Relaxed surfaces of NaCd7Cu4 (P4/mbm)

Miller indices refer to the conventional cell with roughly a = 9.2 Å, c = 5.2 Å. A slab's termination, or an adsorbate's site, needn't be the most stable one. Unless it was free, the lattice is the bulk crystal's, which may come from another functional.

A (201) slab (56 Cd, 32 Cu and 8 Na atoms), relaxed in PBEsol with the first 36 atoms held:
96
Lattice="9.2811 0 0 0 13.6993 0 0 0 28.1525" pbc="T T F"
Cd 3.489 6.631 11.67
Cd 1.151 13.481 11.67
Cd 6.525 2.822 12.087
Cd 7.397 9.672 12.087
Cu 1.654 4.503 12.204
Cu 2.986 11.352 12.204
Cd 0 2.415 12.53
Cd 4.641 9.264 12.53
Cu 7.627 0.327 12.856
Cu 6.295 7.176 12.856
Cd 2.756 2.007 12.972
Cd 1.884 8.857 12.972
Cd 8.13 5.048 13.39
Cd 5.792 11.897 13.39
Cu 1.654 6.274 13.836
Cu 2.986 13.124 13.836
Cd 5.242 1.138 13.916
Cd 8.679 7.988 13.916
Na 4.641 4.268 14.237
Na 0 11.117 14.237
Cd 0.602 0.547 14.557
Cu 7.627 2.261 14.638
Cd 4.039 7.397 14.557
Cu 6.295 9.111 14.638
Cd 1.151 3.488 15.083
Cd 3.489 10.337 15.083
Cd 6.525 6.528 15.501
Cd 7.397 13.378 15.501
Cu 2.986 1.359 15.617
Cu 1.654 8.208 15.617
Cd 0 6.12 15.943
Cd 4.641 12.97 15.943
Cu 7.627 4.033 16.269
Cu 6.295 10.882 16.269
Cd 2.756 5.713 16.386
Cd 1.884 12.563 16.386
Na 9.274 2.55 7.684
Cd 0.558 6.761 7.741
Na 4.648 9.399 7.684
Cd 4.082 13.61 7.741
Cu 6.118 1.434 8.41
Cd 7.311 5.725 8.44
Cu 7.803 8.284 8.41
Cd 6.611 12.575 8.44
Cd 3.699 2.584 8.646
Cd 0.942 9.434 8.646
Cd 4.548 5.543 8.66
Cd 0.092 12.393 8.66
Cu 1.885 0.562 9.103
Cu 2.756 7.412 9.103
Cd 1.893 4.9 9.371
Cd 2.747 11.75 9.371
Cu 6.179 3.532 9.488
Cu 7.742 10.381 9.488
Cd 8.107 1.025 10.122
Cd 5.814 7.874 10.122
Cd 8.65 4.123 10.364
Cd 5.271 10.973 10.364
Cu 1.659 2.502 10.469
Cu 2.982 9.351 10.469
Na 4.65 0.327 10.955
Na 9.272 7.176 10.955
Cd 4.051 3.835 11.226
Cu 6.297 5.385 11.225
Cd 0.59 10.684 11.226
Cu 7.624 12.235 11.225
Cd 5.911 1.946 16.778
Cd 8.011 8.796 16.778
Cu 2.993 3.16 17.194
Cd 5.254 4.704 17.223
Cu 1.647 10.01 17.194
Cd 8.668 11.553 17.223
Na 0.075 1.494 17.469
Na 4.565 8.344 17.469
Cu 7.622 6.086 17.984
Cu 6.3 12.936 17.984
Cd 3.754 0.757 18.435
Cd 0.671 4.71 18.429
Cd 0.886 7.607 18.435
Cd 3.969 11.56 18.429
Cu 3.236 4.92 18.941
Cu 1.404 11.769 18.941
Cd 7.43 3.695 19.094
Cd 6.492 10.544 19.094
Cu 6.541 1.173 19.364
Cu 7.38 8.023 19.364
Cd 5.586 6.004 19.775
Cd 8.335 12.854 19.775
Cu 1.544 0.222 19.862
Cd 2.08 2.743 19.881
Cu 3.097 7.072 19.862
Cd 2.56 9.592 19.881
Cd 4.854 3.075 20.012
Cd 9.068 9.925 20.012
Cd 8.818 1.792 20.625
Cd 5.104 8.641 20.625

A (201) slab (56 Cd, 32 Cu and 8 Na atoms), relaxed in PBEsol with the first 38 atoms held:
96
Lattice="9.2811 0 0 0 13.6993 0 0 0 28.4731" pbc="T T F"
Cd 3.489 2.926 11.67
Cd 1.151 9.775 11.67
Cd 7.397 5.966 12.087
Cd 6.525 12.816 12.087
Cu 1.654 0.797 12.204
Cu 2.986 7.647 12.204
Cd 4.641 5.559 12.53
Cd 0 12.408 12.53
Cu 6.295 3.471 12.856
Cu 7.627 10.32 12.856
Cd 1.884 5.151 12.972
Cd 2.756 12.001 12.972
Cd 8.13 1.342 13.39
Cd 5.792 8.192 13.39
Cu 1.654 2.568 13.836
Cu 2.986 9.418 13.836
Cd 8.679 4.282 13.916
Cd 5.242 11.132 13.916
Na 4.641 0.562 14.237
Na 0 7.411 14.237
Cd 4.039 3.691 14.557
Cu 6.295 5.405 14.638
Cd 0.602 10.541 14.557
Cu 7.627 12.255 14.638
Cd 3.489 6.631 15.083
Cd 1.151 13.481 15.083
Cd 6.525 2.822 15.501
Cd 7.397 9.672 15.501
Cu 1.654 4.503 15.617
Cu 2.986 11.352 15.617
Cd 0 2.415 15.943
Cd 4.641 9.264 15.943
Cu 7.627 0.327 16.269
Cu 6.295 7.176 16.269
Cd 2.756 2.007 16.386
Cd 1.884 8.857 16.386
Cd 8.13 5.048 16.803
Cd 5.792 11.897 16.803
Na 0.009 12.54 7.677
Cd 0.545 3.06 7.781
Cd 4.11 9.897 7.78
Cu 6.13 11.439 8.432
Cd 7.289 2.06 8.511
Cu 7.806 4.601 8.499
Cd 6.658 8.908 8.504
Cd 4.528 1.766 8.587
Cd 0.145 8.697 8.601
Cd 0.961 5.715 8.675
Cd 3.701 12.566 8.659
Cu 2.8 3.7 9.095
Cu 1.907 10.55 9.113
Cd 1.896 1.196 9.381
Cd 2.765 8.024 9.385
Cu 7.832 6.728 9.515
Cu 6.184 13.53 9.501
Cd 5.638 4.163 9.985
Cd 5.285 7.067 10.14
Cd 8.139 11.024 10.125
Cd 8.653 0.424 10.371
Cu 2.972 5.629 10.49
Cu 1.655 12.491 10.469
Na 9.267 3.473 10.97
Na 4.683 10.234 10.974
Cd 4.051 0.127 11.232
Cu 6.289 1.693 11.224
Cd 0.601 6.987 11.245
Cu 7.616 8.526 11.244
Cd 5.242 0.987 17.228
Cu 1.648 6.281 17.249
Cd 8.692 7.846 17.241
Cu 2.975 13.147 17.229
Na 4.627 4.5 17.503
Na 0.043 11.439 17.499
Cu 7.612 2.345 17.983
Cu 6.296 9.182 18.004
Cd 4.013 7.55 18.102
Cd 0.645 0.906 18.333
Cd 3.498 10.649 18.348
Cd 0.997 3.81 18.488
Cu 3.192 1.245 18.958
Cu 1.543 8.143 18.972
Cd 6.537 6.777 19.092
Cd 7.405 13.649 19.089
Cu 7.441 4.274 19.378
Cu 6.547 11.122 19.36
Cd 5.602 2.258 19.798
Cd 8.341 9.107 19.814
Cd 9.168 6.208 19.886
Cd 4.786 12.976 19.872
Cu 3.165 3.373 19.974
Cd 2.648 5.913 19.962
Cu 1.49 10.233 20.042
Cd 2.018 12.765 19.969
Cd 5.186 4.913 20.692
Cd 8.751 11.775 20.694
Na 4.649 9.133 20.796

A (101) slab (42 Cd, 24 Cu and 6 Na atoms), relaxed in PBEsol with the first 26 atoms held:
72
Lattice="9.2811 0 0 0 10.5604 0 0 0 27.6876" pbc="T T F"
Cd 5.242 8.431 11.422
Cd 0.602 7.665 11.838
Cd 8.13 1.741 12.187
Cu 6.295 3.928 12.37
Cd 7.397 6.538 12.45
Cu 7.627 9.261 12.468
Na 4.641 0.729 12.737
Cd 4.641 6.009 12.737
Cu 1.654 2.757 13.006
Cd 1.884 5.48 13.024
Cu 2.986 8.09 13.103
Cd 1.151 10.277 13.286
Cd 8.679 4.353 13.636
Cd 4.039 3.587 14.052
Cd 5.792 8.223 14.401
Cu 7.627 10.41 14.584
Cd 6.525 2.459 14.664
Cu 6.295 5.183 14.682
Cd 0 1.931 14.951
Na 0 7.211 14.951
Cd 2.756 1.402 15.238
Cu 2.986 9.239 15.22
Cu 1.654 4.012 15.317
Cd 3.489 6.199 15.5
Cd 5.242 0.275 15.85
Cd 0.602 10.069 16.266
Cd 0.739 5.237 7.53
Cd 8.818 1.457 7.829
Cd 7.462 4.054 7.876
Cd 4.636 3.754 7.954
Cd 8.412 9.195 7.991
Cu 6.302 1.734 8.122
Na 4.813 8.053 8.248
Cd 1.96 2.829 8.384
Cu 7.983 6.57 8.465
Cu 1.623 0.143 8.668
Cd 1.368 7.667 8.899
Cu 2.912 5.37 8.984
Cd 4.049 1.078 9.271
Cd 5.859 5.582 9.983
Cd 6.536 0.004 10.069
Cu 7.591 8.037 10.265
Cu 6.098 2.68 10.359
Na 0.02 4.399 10.559
Cd 9.269 10.269 10.629
Cd 2.799 9.521 10.733
Cu 3.04 6.83 10.842
Cu 1.864 1.552 10.907
Cd 3.552 3.661 11.092
Cd 8.192 4.279 16.596
Cu 7.68 1.11 16.846
Cu 6.504 6.387 16.781
Cd 7.44 8.979 16.955
Na 4.66 3.54 17.128
Cd 4.628 8.231 17.059
Cu 1.458 5.26 17.328
Cu 2.95 10.463 17.423
Cd 1.895 7.935 17.618
Cd 1.218 2.358 17.704
Cd 8.689 6.862 18.416
Cu 7.553 2.57 18.704
Cd 6.009 0.272 18.789
Cu 6.264 7.796 19.02
Cu 3.342 1.369 19.222
Cd 6.601 5.111 19.304
Na 0.173 10.447 19.44
Cu 1.661 6.205 19.565
Cd 9.276 4.186 19.734
Cd 3.772 9.305 19.696
Cd 2.822 3.885 19.811
Cd 4.178 6.483 19.859
Cd 5.379 2.703 20.157

A (211) slab (56 Cd, 32 Cu and 8 Na atoms), relaxed in PBEsol with the first 36 atoms held:
96
Lattice="10.5604 0 0 -4.8072 12.8281 0 0 0 27.5408" pbc="T T F"
Cu 1.299 6.259 11.561
Cd 4.023 6.08 11.707
Cd 6.207 7.827 11.679
Cu 4.874 0.284 12.021
Cd 9.377 1.7 11.98
Cd -1.931 9.17 12.215
Na 3.35 9.17 12.215
Cu 6.633 5.228 12.41
Cd 2.129 3.812 12.45
Cd 2.676 12.26 12.724
Cd 0.492 10.513 12.751
Cu 5.4 12.081 12.87
Cu 0.151 7.72 13.092
Cd 6.765 2.302 13.408
Cd -2.121 11.911 13.42
Cu 3.725 1.745 13.552
Cd 1.002 1.591 13.724
Na -0.729 4.284 13.817
Cd 4.551 4.284 13.817
Cd -2.459 6.978 13.91
Cu 5.378 6.824 14.082
Cd 2.338 6.266 14.226
Cd 6.416 9.486 14.214
Cu 8.952 0.848 14.542
Cu -1.104 9.316 14.764
Cd 1.619 9.137 14.91
Cd 3.804 10.884 14.883
Cu 2.47 3.34 15.224
Cd 6.974 4.757 15.184
Cd -4.334 12.227 15.419
Na 0.946 12.227 15.419
Cu 4.229 8.285 15.613
Cd -0.275 6.869 15.654
Cd 5.08 2.488 15.927
Cd 2.895 0.742 15.955
Cu 7.803 2.309 16.073
Cd 4.469 10.89 7.18
Cd 2.345 0.731 7.565
Na -0.048 10.124 7.644
Cu 10.308 0.459 8.09
Cd 2.756 12.819 8.183
Cd 6.409 2.929 8.321
Cd 0.898 3.02 8.259
Cd 8.698 4.659 8.325
Cd -3.502 11.108 8.42
Cd 0.707 5.959 8.49
Cu 3.647 2.865 8.629
Cu -1.48 7.28 8.721
Cd 4.8 0.487 8.832
Na 5.904 5.934 9.018
Cu 2.738 10.045 9.135
Cu 9.033 2.141 9.26
Cd 5.191 9.064 9.309
Cd 2.896 7.409 9.433
Cu -2.744 8.982 9.744
Cu 2.573 4.646 9.893
Cd 0.414 8.65 10.329
Cd -1.341 11.291 10.354
Cu 1.336 11.501 10.383
Cd 4.524 11.953 10.367
Na 1.816 1.049 10.733
Cd 6.883 1.286 10.666
Cd -0.067 4.002 10.756
Cu 7.823 3.764 10.906
Cd 4.79 3.232 11.03
Cd -1.666 6.326 11.186
Cu -3.941 10.63 11.305
Cu -2.367 10.767 16.262
Cd 0.202 2.231 16.448
Cd 4.308 5.3 16.605
Cu 1.28 4.781 16.728
Cd -1.391 4.564 16.861
Na 7.176 7.553 16.857
Cd 2.244 7.234 16.957
Cu 2.944 9.83 17.214
Cd -0.245 9.549 17.252
Cd 3.914 12.724 17.428
Cd 5.542 10.226 17.473
Cu 6.51 3.936 17.752
Cu -3.435 12.421 17.87
Cd 6.201 1.182 18.199
Cu 1.599 11.381 18.345
Cu 0.104 6.351 18.367
Cd -0.839 12.316 18.386
Na 3.211 2.624 18.631
Cu 0.108 1.292 18.915
Cd 4.199 8.132 18.913
Cu 5.408 5.734 19.001
Cd 8.435 2.584 19.079
Cd -2.618 10.24 19.107
Cd 0.412 3.895 19.343
Cd 8.159 5.515 19.346
Cd 2.68 5.648 19.344
Cd 1.366 8.698 19.346
Cu -1.259 8.012 19.373
Cd 6.736 7.858 19.999

A (100) slab (56 Cd, 32 Cu and 8 Na atoms), relaxed in PBEsol with the first 52 atoms held:
96
Lattice="9.2811 0 0 0 10.0763 0 0 0 33.3821" pbc="T T F"
Na 4.641 0 12.051
Cd 0 2.519 12.051
Na 4.641 5.038 12.051
Cd 0 7.557 12.051
Cd 6.525 2.519 12.652
Cd 6.525 7.557 12.652
Cd 8.13 0 13.202
Cd 8.13 5.038 13.202
Cu 1.654 1.204 13.705
Cu 1.654 3.834 13.705
Cu 1.654 6.242 13.705
Cu 1.654 8.872 13.705
Cd 4.039 2.519 13.935
Cd 4.039 7.557 13.935
Cd 8.679 2.519 14.807
Cd 8.679 7.557 14.807
Cu 6.295 1.204 15.037
Cu 6.295 3.834 15.037
Cu 6.295 6.242 15.037
Cu 6.295 8.872 15.037
Cd 3.489 0 15.54
Cd 3.489 5.038 15.54
Cd 1.884 2.519 16.089
Cd 1.884 7.557 16.089
Na 0 0 16.691
Cd 4.641 2.519 16.691
Na 0 5.038 16.691
Cd 4.641 7.557 16.691
Cd 7.397 2.519 17.293
Cd 7.397 7.557 17.293
Cd 5.792 0 17.843
Cd 5.792 5.038 17.843
Cu 2.986 1.204 18.345
Cu 2.986 3.834 18.345
Cu 2.986 6.242 18.345
Cu 2.986 8.872 18.345
Cd 0.602 2.519 18.575
Cd 0.602 7.557 18.575
Cd 5.242 2.519 19.447
Cd 5.242 7.557 19.447
Cu 7.627 1.204 19.677
Cu 7.627 3.834 19.677
Cu 7.627 6.242 19.677
Cu 7.627 8.872 19.677
Cd 1.151 0 20.18
Cd 1.151 5.038 20.18
Cd 2.756 2.519 20.73
Cd 2.756 7.557 20.73
Na 4.641 0 21.332
Cd 0 2.519 21.332
Na 4.641 5.038 21.332
Cd 0 7.557 21.332
Cd 4.446 7.561 7.373
Na 0.427 10.073 7.566
Cd 7.301 7.556 7.989
Cd 7.43 2.456 8.157
Cd 5.564 10.059 8.779
Cd 5.611 5.056 8.904
Cd 0.659 7.344 9.034
Cd 0.776 2.732 9.06
Cu 2.944 8.852 9.141
Cu 3.019 1.186 9.24
Cu 3.069 6.251 9.23
Cu 3.134 3.868 9.322
Cd 5.235 2.48 10.041
Cd 5.219 7.595 10.246
Cu 7.648 6.259 10.392
Cu 7.666 8.834 10.363
Cu 7.592 1.147 10.512
Cu 7.608 3.853 10.476
Cd 0.984 10.074 10.772
Cd 1.091 5.045 10.92
Cd 2.743 2.472 11.513
Cd 2.707 7.611 11.495
Cd 6.574 2.573 21.887
Cd 6.538 7.51 21.869
Cd 8.19 0.007 22.462
Cd 8.297 5.036 22.61
Cu 1.689 6.185 22.87
Cu 1.673 8.891 22.906
Cu 1.633 1.221 22.99
Cu 1.615 3.796 23.019
Cd 4.062 2.557 23.137
Cd 4.046 7.518 23.342
Cu 6.262 6.225 24.142
Cu 6.147 8.906 24.06
Cu 6.213 1.213 24.152
Cu 6.337 3.814 24.241
Cd 8.622 2.305 24.348
Cd 8.505 7.77 24.322
Cd 3.67 0.018 24.478
Cd 3.717 5.021 24.603
Cd 1.851 7.494 25.225
Cd 1.98 2.517 25.393
Na 8.854 5.035 25.817
Cd 4.835 2.523 26.009
